Relaxed surfaces of MnPd3Te8 (C2/m)

Miller indices refer to the conventional cell with roughly a = 10.7 Å, b = 8.1 Å, c = 8.8 Å, beta = 127.3°. A slab's termination, or an adsorbate's site, needn't be the most stable one. Unless it was free, the lattice is the bulk crystal's, which may come from another functional.

A (20-1) slab with H added as an adsorbate (1 H, 4 Mn, 12 Pd and 32 Te atoms, net moment 0.9 μB), relaxed in RPBE with the first 24 atoms held:
49
Lattice="8.085 0 0 0 13.9805 0 0 0 22.4074" pbc="T T F"
Te 2.043 1.133 5.735
Te 6.042 1.133 5.735
Te 0 4.681 5.72
Te 1.999 8.124 5.735
Te 6.086 8.124 5.735
Te 4.043 11.671 5.72
Te 4.043 4.656 5.757
Te 0 11.647 5.757
Mn 0 6.976 7.116
Mn 4.043 13.966 7.116
Pd 2.019 3.488 7.164
Pd 6.066 3.488 7.164
Pd 4.043 6.981 7.181
Pd 2.023 10.478 7.164
Pd 6.062 10.478 7.164
Pd 0 13.971 7.181
Te 4.043 2.289 8.529
Te 0 9.279 8.529
Te 0 2.323 8.57
Te 1.992 5.833 8.586
Te 6.093 5.833 8.586
Te 4.043 9.314 8.57
Te 2.05 12.823 8.586
Te 6.035 12.823 8.586
Te 2.044 8.071 11.312
Te 6.041 8.071 11.312
Te 0 4.578 11.355
Te 4.043 4.613 11.366
Te 4.043 11.57 11.381
Te 1.933 1.029 11.482
Te 6.152 1.029 11.482
Te 0 11.688 11.514
Pd 0 6.919 12.725
Pd 2.025 3.444 12.771
Pd 6.06 3.444 12.771
Mn 4.043 6.921 12.764
Pd 2.03 10.395 12.778
Pd 6.055 10.395 12.778
Pd 4.043 13.885 12.803
Mn 0 13.906 13.063
Te 0 2.339 14.237
Te 4.043 2.27 14.186
Te 2.056 5.811 14.18
Te 6.029 5.811 14.18
Te 0 9.224 14.17
Te 4.043 9.175 14.205
Te 2.068 12.7 14.26
Te 6.017 12.7 14.26
H 0 13.922 14.618

A (20-1) slab with H added as an adsorbate (1 H, 4 Mn, 12 Pd and 32 Te atoms, net moment 0.3 μB), relaxed in RPBE with the first 24 atoms held:
49
Lattice="8.085 0 0 0 13.9805 0 0 0 22.4074" pbc="T T F"
Te 2.043 1.133 5.735
Te 6.042 1.133 5.735
Te 0 4.681 5.72
Te 1.999 8.124 5.735
Te 6.086 8.124 5.735
Te 4.043 11.671 5.72
Te 4.043 4.656 5.757
Te 0 11.647 5.757
Mn 0 6.976 7.116
Mn 4.043 13.966 7.116
Pd 2.019 3.488 7.164
Pd 6.066 3.488 7.164
Pd 4.043 6.981 7.181
Pd 2.023 10.478 7.164
Pd 6.062 10.478 7.164
Pd 0 13.971 7.181
Te 4.043 2.289 8.529
Te 0 9.279 8.529
Te 0 2.323 8.57
Te 1.992 5.833 8.586
Te 6.093 5.833 8.586
Te 4.043 9.314 8.57
Te 2.05 12.823 8.586
Te 6.035 12.823 8.586
Te 6.019 1.118 11.327
Te 1.951 1.175 11.303
Te 0.175 11.746 11.258
Te 3.964 4.714 11.435
Te 7.985 4.65 11.387
Te 1.927 8.082 11.411
Te 4.021 11.585 11.392
Te 5.887 8.169 11.505
Pd 6.141 10.576 12.631
Pd 3.971 13.954 12.727
Mn 8.063 13.972 12.74
Pd 1.942 3.479 12.763
Pd 5.979 3.457 12.772
Pd 7.962 6.961 12.826
Pd 1.956 10.442 12.835
Mn 3.886 6.939 12.929
Te 6.06 12.823 14.129
Te 3.956 2.286 14.168
Te 8.023 2.252 14.181
Te 5.935 5.785 14.245
Te 7.925 9.349 14.169
Te 1.926 12.84 14.191
Te 1.899 5.752 14.272
Te 3.721 9.151 14.544
H 2.552 8.576 15.647

A (20-1) slab with H added as an adsorbate (1 H, 4 Mn, 12 Pd and 32 Te atoms, net moment 0.8 μB), relaxed in RPBE with the first 24 atoms held:
49
Lattice="8.085 0 0 0 13.9805 0 0 0 22.4074" pbc="T T F"
Te 2.043 1.133 5.735
Te 6.042 1.133 5.735
Te 0 4.681 5.72
Te 1.999 8.124 5.735
Te 6.086 8.124 5.735
Te 4.043 11.671 5.72
Te 4.043 4.656 5.757
Te 0 11.647 5.757
Mn 0 6.976 7.116
Mn 4.043 13.966 7.116
Pd 2.019 3.488 7.164
Pd 6.066 3.488 7.164
Pd 4.043 6.981 7.181
Pd 2.023 10.478 7.164
Pd 6.062 10.478 7.164
Pd 0 13.971 7.181
Te 4.043 2.289 8.529
Te 0 9.279 8.529
Te 0 2.323 8.57
Te 1.992 5.833 8.586
Te 6.093 5.833 8.586
Te 4.043 9.314 8.57
Te 2.05 12.823 8.586
Te 6.035 12.823 8.586
Te 0.085 11.567 11.185
Te 2.143 8.161 11.284
Te 6.113 8.159 11.286
Te 4.129 11.74 11.331
Te 0.092 4.694 11.42
Te 2.047 1.219 11.507
Te 6.222 1.226 11.507
Te 4.135 4.678 11.499
Pd 0.086 7.061 12.729
Pd 2.106 10.517 12.683
Pd 6.149 10.517 12.682
Mn 0.088 13.762 12.735
Pd 4.134 0.041 12.815
Mn 4.125 7.072 12.775
Pd 2.104 3.592 12.927
Pd 6.165 3.595 12.93
Te 0.081 9.392 14.117
Te 2.15 6.021 14.227
Te 6.1 6.023 14.23
Te 4.123 9.354 14.154
Te 2.1 12.799 14.221
Te 6.161 12.799 14.22
H 0.091 1.202 14.339
Te 4.131 2.347 14.277
Te 0.09 2.905 14.651

A (20-1) slab with OH added as an adsorbate (1 H, 4 Mn, 1 O, 12 Pd and 32 Te atoms, net moment 0.1 μB), relaxed in RPBE with the first 24 atoms held:
50
Lattice="8.085 0 0 0 13.9805 0 0 0 22.4074" pbc="T T F"
Te 2.043 1.133 5.735
Te 6.042 1.133 5.735
Te 0 4.681 5.72
Te 1.999 8.124 5.735
Te 6.086 8.124 5.735
Te 4.043 11.671 5.72
Te 4.043 4.656 5.757
Te 0 11.647 5.757
Mn 0 6.976 7.116
Mn 4.043 13.966 7.116
Pd 2.019 3.488 7.164
Pd 6.066 3.488 7.164
Pd 4.043 6.981 7.181
Pd 2.023 10.478 7.164
Pd 6.062 10.478 7.164
Pd 0 13.971 7.181
Te 4.043 2.289 8.529
Te 0 9.279 8.529
Te 0 2.323 8.57
Te 1.992 5.833 8.586
Te 6.093 5.833 8.586
Te 4.043 9.314 8.57
Te 2.05 12.823 8.586
Te 6.035 12.823 8.586
Te 2.048 7.923 11.161
Te 8.07 4.556 11.329
Te 6.037 8.128 11.342
Te 6.048 1.028 11.394
Te 1.955 1.065 11.435
Te 4.03 4.589 11.355
Te 4.003 11.566 11.515
Te 0.065 11.637 11.589
Pd 6.05 3.417 12.723
Mn 4.019 6.915 12.72
Pd 8.083 6.918 12.687
Pd 2.005 3.447 12.781
Pd 2.031 10.277 12.768
Mn 8.024 -0.001 12.929
Pd 6.068 10.416 12.858
Pd 3.99 13.929 12.873
Te 6.022 5.786 14.114
Te 4.056 2.334 14.195
Te 8.04 2.317 14.248
Te 2.04 5.825 14.166
Te 4.02 9.144 14.214
Te 0.033 9.199 14.187
Te 6.043 12.772 14.301
Te 1.951 12.932 14.411
O 1.907 0.266 16.02
H 2.616 13.972 16.63

A (20-1) slab (4 Mn, 12 Pd and 32 Te atoms), relaxed in RPBE with the first 24 atoms held:
48
Lattice="8.085 0 0 0 13.9805 0 0 0 22.4074" pbc="T T F"
Te 2.043 1.133 5.735
Te 6.042 1.133 5.735
Te 0 4.681 5.72
Te 1.999 8.124 5.735
Te 6.086 8.124 5.735
Te 4.043 11.671 5.72
Te 4.043 4.656 5.757
Te 0 11.647 5.757
Mn 0 6.976 7.116
Mn 4.043 13.966 7.116
Pd 2.019 3.488 7.164
Pd 6.066 3.488 7.164
Pd 4.043 6.981 7.181
Pd 2.023 10.478 7.164
Pd 6.062 10.478 7.164
Pd 0 13.971 7.181
Te 4.043 2.289 8.529
Te 0 9.279 8.529
Te 0 2.323 8.57
Te 1.992 5.833 8.586
Te 6.093 5.833 8.586
Te 4.043 9.314 8.57
Te 2.05 12.823 8.586
Te 6.035 12.823 8.586
Te 1.99 1.052 11.328
Te 6.088 1.052 11.337
Te 2.04 8.042 11.329
Te 6.033 8.037 11.344
Te 4.037 4.603 11.395
Te 8.08 4.553 11.365
Te 4.042 11.542 11.355
Te 8.084 11.59 11.386
Pd 8.08 6.894 12.745
Pd 4.04 13.882 12.732
Pd 2.02 3.398 12.761
Pd 6.057 3.401 12.767
Mn 4.03 6.905 12.805
Pd 2.019 10.389 12.76
Pd 6.065 10.391 12.76
Mn 0.002 13.891 12.796
Te 0 2.199 14.198
Te 4.036 2.225 14.166
Te 2.039 5.761 14.197
Te 6.034 5.769 14.188
Te 0 9.222 14.168
Te 4.041 9.198 14.201
Te 1.996 12.748 14.181
Te 6.084 12.757 14.182

A (20-1) slab with O added as an adsorbate (4 Mn, 1 O, 12 Pd and 32 Te atoms, net moment 0.1 μB), relaxed in r2SCAN with the first 24 atoms held:
49
Lattice="8.085 0 0 0 13.9805 0 0 0 22.3829" pbc="T T F"
Te 2.001 1.138 5.837
Te 6.084 1.138 5.837
Te 0 4.626 5.823
Te 2.042 8.129 5.837
Te 6.043 8.129 5.837
Te 4.043 11.617 5.823
Te 4.043 4.624 5.882
Te 0 11.614 5.882
Mn 0 6.957 7.191
Mn 4.043 13.947 7.191
Pd 2.015 3.465 7.253
Pd 6.07 3.465 7.253
Pd 4.043 6.954 7.268
Pd 2.028 10.455 7.253
Pd 6.057 10.455 7.253
Pd 0 13.945 7.268
Te 0 2.303 8.625
Te 4.043 2.296 8.596
Te 2.023 5.792 8.645
Te 6.062 5.792 8.645
Te 0 9.287 8.596
Te 4.043 9.293 8.625
Te 2.02 12.783 8.645
Te 6.065 12.783 8.645
Te 2.019 8.231 11.164
Te 6.078 8.231 11.165
Te 0.006 4.732 11.262
Te 4.049 4.705 11.26
Te 0.006 11.743 11.325
Te 4.049 11.74 11.263
Te 1.983 1.246 11.44
Te 6.116 1.246 11.441
Pd 0.006 7.088 12.582
Mn 4.048 7.063 12.6
Pd 2.049 10.515 12.6
Pd 6.048 10.515 12.6
Pd 4.049 0.05 12.719
Pd 2.02 3.637 12.715
Pd 6.077 3.638 12.715
Mn 0.006 13.931 12.923
Te 4.048 9.338 14.03
Te 0.006 9.387 13.979
Te 4.048 2.419 14.079
Te 2.034 6.003 14.057
Te 6.062 6.002 14.057
Te 2.108 12.725 14.111
Te 5.989 12.725 14.111
O 0.005 1.132 14.361
Te 0.006 3.046 14.354

A (20-1) slab with CO added as an adsorbate (1 C, 4 Mn, 1 O, 12 Pd and 32 Te atoms, net moment 0.3 μB), relaxed in r2SCAN with the first 24 atoms held:
50
Lattice="8.085 0 0 0 13.9805 0 0 0 22.3829" pbc="T T F"
Te 2.001 1.138 5.837
Te 6.084 1.138 5.837
Te 0 4.626 5.823
Te 2.042 8.129 5.837
Te 6.043 8.129 5.837
Te 4.043 11.617 5.823
Te 4.043 4.624 5.882
Te 0 11.614 5.882
Mn 0 6.957 7.191
Mn 4.043 13.947 7.191
Pd 2.015 3.465 7.253
Pd 6.07 3.465 7.253
Pd 4.043 6.954 7.268
Pd 2.028 10.455 7.253
Pd 6.057 10.455 7.253
Pd 0 13.945 7.268
Te 0 2.303 8.625
Te 4.043 2.296 8.596
Te 2.023 5.792 8.645
Te 6.062 5.792 8.645
Te 0 9.287 8.596
Te 4.043 9.293 8.625
Te 2.02 12.783 8.645
Te 6.065 12.783 8.645
Te 5.936 1.19 11.085
Te 0.008 4.632 11.195
Te 4.006 4.64 11.188
Te 2.04 8.138 11.199
Te 6.102 8.135 11.198
Te 4.093 11.577 11.235
Te 1.901 1.06 11.435
Te 0.071 11.73 11.559
Pd 6.038 3.486 12.514
Pd 2.014 3.492 12.612
Mn 4.061 6.939 12.603
Pd 0.023 6.96 12.576
Pd 4.077 13.941 12.585
Pd 2.126 10.394 12.691
Pd 6.086 10.411 12.662
Mn 0.347 13.855 13.361
Te 4.072 2.315 13.937
Te 2.042 5.823 14.009
Te 6.082 5.787 13.976
Te 0.045 9.254 14.01
Te 8.031 2.517 14.065
Te 4.113 9.157 14.077
Te 5.94 12.701 14.087
Te 2.544 12.519 14.31
C 0.235 13.869 15.351
O 0.168 13.901 16.495

A (20-1) slab (4 Mn, 12 Pd and 32 Te atoms), relaxed in r2SCAN with the first 24 atoms held:
48
Lattice="8.085 0 0 0 13.9805 0 0 0 22.3829" pbc="T T F"
Te 2.001 1.138 5.837
Te 6.084 1.138 5.837
Te 0 4.626 5.823
Te 2.042 8.129 5.837
Te 6.043 8.129 5.837
Te 4.043 11.617 5.823
Te 4.043 4.624 5.882
Te 0 11.614 5.882
Mn 0 6.957 7.191
Mn 4.043 13.947 7.191
Pd 2.015 3.465 7.253
Pd 6.07 3.465 7.253
Pd 4.043 6.954 7.268
Pd 2.028 10.455 7.253
Pd 6.057 10.455 7.253
Pd 0 13.945 7.268
Te 0 2.303 8.625
Te 4.043 2.296 8.596
Te 2.023 5.792 8.645
Te 6.062 5.792 8.645
Te 0 9.287 8.596
Te 4.043 9.293 8.625
Te 2.02 12.783 8.645
Te 6.065 12.783 8.645
Te 2.022 1.138 11.255
Te 6.053 1.138 11.256
Te 4.037 4.64 11.303
Te 8.08 4.623 11.283
Te 2.012 8.128 11.255
Te 6.065 8.128 11.256
Te 4.038 11.614 11.284
Te 8.08 11.63 11.303
Pd 2.013 3.464 12.65
Pd 6.063 3.464 12.65
Pd 8.081 6.964 12.634
Pd 2.021 10.454 12.649
Pd 6.056 10.455 12.65
Pd 4.039 13.955 12.635
Mn 4.039 6.966 12.708
Mn 8.082 13.956 12.706
Te 4.038 2.306 14.023
Te 8.082 9.296 14.022
Te 8.081 2.301 14.078
Te 1.997 5.796 14.065
Te 6.081 5.796 14.066
Te 4.039 9.293 14.078
Te 2.038 12.787 14.065
Te 6.04 12.788 14.065

A (20-1) slab with OH added as an adsorbate (1 H, 4 Mn, 1 O, 12 Pd and 32 Te atoms, net moment 0.4 μB), relaxed in r2SCAN with the first 24 atoms held:
50
Lattice="8.085 0 0 0 13.9805 0 0 0 22.3829" pbc="T T F"
Te 2.001 1.138 5.837
Te 6.084 1.138 5.837
Te 0 4.626 5.823
Te 2.042 8.129 5.837
Te 6.043 8.129 5.837
Te 4.043 11.617 5.823
Te 4.043 4.624 5.882
Te 0 11.614 5.882
Mn 0 6.957 7.191
Mn 4.043 13.947 7.191
Pd 2.015 3.465 7.253
Pd 6.07 3.465 7.253
Pd 4.043 6.954 7.268
Pd 2.028 10.455 7.253
Pd 6.057 10.455 7.253
Pd 0 13.945 7.268
Te 0 2.303 8.625
Te 4.043 2.296 8.596
Te 2.023 5.792 8.645
Te 6.062 5.792 8.645
Te 0 9.287 8.596
Te 4.043 9.293 8.625
Te 2.02 12.783 8.645
Te 6.065 12.783 8.645
Te 2.108 1.199 11.239
Te 0.236 11.751 11.159
Te 6.112 1.165 11.259
Te 0.03 4.67 11.306
Te 4.087 4.672 11.305
Te 2.025 8.135 11.293
Te 4.146 11.613 11.327
Te 6.064 8.208 11.378
Pd 4.103 0.001 12.64
Pd 2.065 3.502 12.643
Pd 6.222 10.563 12.567
Mn 0.095 0.014 12.667
Pd 6.107 3.486 12.658
Pd 0.014 6.992 12.692
Pd 2.078 10.471 12.669
Mn 4.032 6.944 12.759
Te 4.077 2.332 14.027
Te 0 9.372 14.012
Te 6.143 12.808 14.021
Te 0.056 2.325 14.062
Te 2.007 5.779 14.112
Te 6.101 5.802 14.102
Te 2.097 12.812 14.076
Te 3.915 9.236 14.224
O 2.759 8.489 15.711
H 2.533 9.21 16.314

A (20-1) slab with OH added as an adsorbate (1 H, 4 Mn, 1 O, 12 Pd and 32 Te atoms, net moment 0.3 μB), relaxed in r2SCAN with the first 24 atoms held:
50
Lattice="8.085 0 0 0 13.9805 0 0 0 22.3829" pbc="T T F"
Te 2.001 1.138 5.837
Te 6.084 1.138 5.837
Te 0 4.626 5.823
Te 2.042 8.129 5.837
Te 6.043 8.129 5.837
Te 4.043 11.617 5.823
Te 4.043 4.624 5.882
Te 0 11.614 5.882
Mn 0 6.957 7.191
Mn 4.043 13.947 7.191
Pd 2.015 3.465 7.253
Pd 6.07 3.465 7.253
Pd 4.043 6.954 7.268
Pd 2.028 10.455 7.253
Pd 6.057 10.455 7.253
Pd 0 13.945 7.268
Te 0 2.303 8.625
Te 4.043 2.296 8.596
Te 2.023 5.792 8.645
Te 6.062 5.792 8.645
Te 0 9.287 8.596
Te 4.043 9.293 8.625
Te 2.02 12.783 8.645
Te 6.065 12.783 8.645
Te 2.012 8.186 11.148
Te 6.059 8.174 11.118
Te 0.029 4.705 11.231
Te 8.078 11.62 11.207
Te 4.039 11.721 11.233
Te 4.081 4.635 11.295
Te 1.986 1.215 11.439
Te 6.126 1.243 11.469
Pd 6.034 10.463 12.544
Mn 4.015 7.018 12.604
Pd 8.068 7.068 12.552
Pd 2.04 10.481 12.565
Pd 4.055 0.028 12.714
Pd 2.049 3.601 12.717
Pd 6.121 3.63 12.767
Mn -0.001 13.872 12.856
Te 8.077 9.371 13.932
Te 4.042 9.306 14.008
Te 4.069 2.392 14.094
Te 1.93 5.962 14.097
Te 6.056 6.023 14.063
Te 2.129 12.688 14.113
Te 5.964 12.652 14.084
O 7.945 1.139 14.538
Te 0.088 3.221 14.463
H 0.369 0.799 15.287

A (20-1) slab with O2H added as an adsorbate (1 H, 4 Mn, 2 O, 12 Pd and 32 Te atoms, net moment 0.4 μB), relaxed in r2SCAN with the first 24 atoms held:
51
Lattice="8.085 0 0 0 13.9805 0 0 0 22.3829" pbc="T T F"
Te 2.001 1.138 5.837
Te 6.084 1.138 5.837
Te 0 4.626 5.823
Te 2.042 8.129 5.837
Te 6.043 8.129 5.837
Te 4.043 11.617 5.823
Te 4.043 4.624 5.882
Te 0 11.614 5.882
Mn 0 6.957 7.191
Mn 4.043 13.947 7.191
Pd 2.015 3.465 7.253
Pd 6.07 3.465 7.253
Pd 4.043 6.954 7.268
Pd 2.028 10.455 7.253
Pd 6.057 10.455 7.253
Pd 0 13.945 7.268
Te 0 2.303 8.625
Te 4.043 2.296 8.596
Te 2.023 5.792 8.645
Te 6.062 5.792 8.645
Te 0 9.287 8.596
Te 4.043 9.293 8.625
Te 2.02 12.783 8.645
Te 6.065 12.783 8.645
Te 2.098 1.184 11.235
Te 0.221 11.74 11.162
Te 6.103 1.157 11.257
Te 0.025 4.657 11.304
Te 4.079 4.668 11.309
Te 2.019 8.129 11.289
Te 6.058 8.189 11.348
Te 4.135 11.602 11.328
Pd 2.059 3.491 12.641
Pd 6.199 10.539 12.568
Pd 4.093 13.971 12.637
Mn 0.084 0.005 12.662
Pd 6.099 3.478 12.656
Pd 0.007 6.98 12.681
Pd 2.07 10.466 12.67
Mn 4.029 6.95 12.753
Te 4.07 2.323 14.024
Te 8.076 9.355 14.007
Te 6.133 12.789 14.014
Te 0.048 2.316 14.059
Te 1.999 5.778 14.104
Te 6.092 5.798 14.096
Te 2.083 12.808 14.073
Te 3.93 9.247 14.207
O 2.734 8.373 15.666
H 1.529 9.6 16.438
O 2.43 9.339 16.693
